Relaxed structures: Fm-3m KBr(100) on F-43m ErAuSn(110)

3 cells of KBr(100) on 2 of ErAuSn(110), with [011] along [1-10]; the film is strained by +1.1% and −4.7% in the plane and +0.5% along its normal. The learned potential PET-MAD placed the film on the substrate, for up to three pairs of terminations. DFT then relaxed up to 6 Å on each side of the interface, with the rest of the substrate held and the rest of the film rigid, and the same atoms of each slab alone.

The interface (20 Au, 18 Br, 20 Er, 18 K and 20 Sn atoms), relaxed in r2SCAN+rVV10:
96
Lattice="4.6795 0 0 0 13.2355 0 0 0 56" pbc="T T F"
Sn 2.338 6.569 7.404
Sn 2.338 13.187 7.404
Au 4.678 1.525 7.589
Er 2.337 3.335 7.613
Au 4.678 8.143 7.589
Er 2.337 9.952 7.613
Er 0 0.027 9.94
Sn 0 3.334 9.948
Er 0 6.645 9.94
Sn 0 9.952 9.948
Au 2.34 4.988 9.973
Au 2.34 11.606 9.973
Sn 2.34 0 12.34
Au 0 1.654 12.34
Er 2.34 3.309 12.34
Sn 2.34 6.618 12.34
Au 0 8.272 12.34
Er 2.34 9.927 12.34
Er 0 0 14.679
Sn 0 3.309 14.679
Au 2.34 4.963 14.679
Er 0 6.618 14.679
Sn 0 9.927 14.679
Au 2.34 11.581 14.679
Sn 2.34 0 17.019
Au 0 1.654 17.019
Er 2.34 3.309 17.019
Sn 2.34 6.618 17.019
Au 0 8.272 17.019
Er 2.34 9.927 17.019
Er 0 0 19.359
Sn 0 3.309 19.359
Au 2.34 4.963 19.359
Er 0 6.618 19.359
Sn 0 9.927 19.359
Au 2.34 11.581 19.359
Sn 2.34 0 21.699
Au 0 1.654 21.699
Er 2.34 3.309 21.699
Sn 2.34 6.618 21.699
Au 0 8.272 21.699
Er 2.34 9.927 21.699
Er 0 0 24.038
Sn 0 3.309 24.038
Au 2.34 4.963 24.038
Er 0 6.618 24.038
Sn 0 9.927 24.038
Au 2.34 11.581 24.038
Er 2.336 9.896 26.346
Sn 2.336 0.097 26.355
Au 4.677 1.669 26.375
Er 2.337 3.348 26.432
Sn 2.336 6.651 26.409
Au 4.676 8.228 26.37
Au 2.329 11.621 28.498
Sn 4.671 10.016 28.622
Au 2.327 5.003 28.671
Er 4.668 0.029 28.8
Sn 4.671 3.326 28.846
Er 4.667 6.725 28.867
K 2.31 10.053 31.546
Br 4.647 12.658 31.631
Br 4.644 7.52 31.661
K 2.304 1.665 31.77
K 2.303 5.431 32.178
Br 4.642 3.5 32.635
Br 2.273 10.107 34.991
K 4.613 12.358 35.217
K 4.613 7.897 35.304
Br 2.273 1.252 35.395
Br 2.273 5.748 35.46
K 4.61 3.47 35.624
K 2.267 1.299 38.688
Br 4.607 3.505 38.688
K 2.267 5.711 38.688
Br 4.607 7.917 38.688
K 2.267 10.123 38.688
Br 4.607 12.328 38.688
Br 2.267 1.299 41.976
K 4.607 3.505 41.976
Br 2.267 5.711 41.976
K 4.607 7.917 41.976
Br 2.267 10.123 41.976
K 4.607 12.328 41.976
K 2.276 1.303 45.264
Br 4.613 3.509 45.253
K 2.276 5.715 45.264
Br 4.613 7.921 45.253
K 2.276 10.127 45.264
Br 4.613 12.333 45.253
K 4.608 3.51 48.525
K 4.608 7.922 48.525
K 4.608 12.334 48.525
Br 2.267 1.306 48.552
Br 2.267 5.718 48.552
Br 2.267 10.13 48.552

The strained slab of Fm-3m KBr(100) alone (18 Br and 18 K atoms), relaxed in r2SCAN+rVV10:
36
Lattice="4.6795 0 0 0 13.2355 0 0 0 30.24" pbc="T T F"
K 2.238 1.32 6.923
Br 4.577 3.528 6.903
K 2.238 5.734 6.931
Br 4.578 7.938 6.904
K 2.238 10.144 6.928
Br 4.577 12.352 6.903
Br 2.239 1.314 10.197
K 4.58 3.521 10.191
Br 2.239 5.729 10.199
K 4.58 7.934 10.186
Br 2.239 10.139 10.195
K 4.58 12.345 10.188
K 2.237 1.317 13.473
Br 4.577 3.523 13.473
K 2.237 5.729 13.473
Br 4.577 7.935 13.473
K 2.237 10.141 13.473
Br 4.577 12.347 13.473
Br 2.237 1.317 16.761
K 4.577 3.523 16.761
Br 2.237 5.729 16.761
K 4.577 7.935 16.761
Br 2.237 10.141 16.761
K 4.577 12.347 16.761
K 2.245 1.322 20.049
Br 4.583 3.528 20.038
K 2.245 5.734 20.049
Br 4.583 7.939 20.038
K 2.245 10.145 20.049
Br 4.583 12.351 20.038
Br 2.237 1.324 23.337
K 4.578 3.529 23.31
Br 2.237 5.736 23.337
K 4.578 7.94 23.31
Br 2.237 10.148 23.337
K 4.578 12.352 23.31
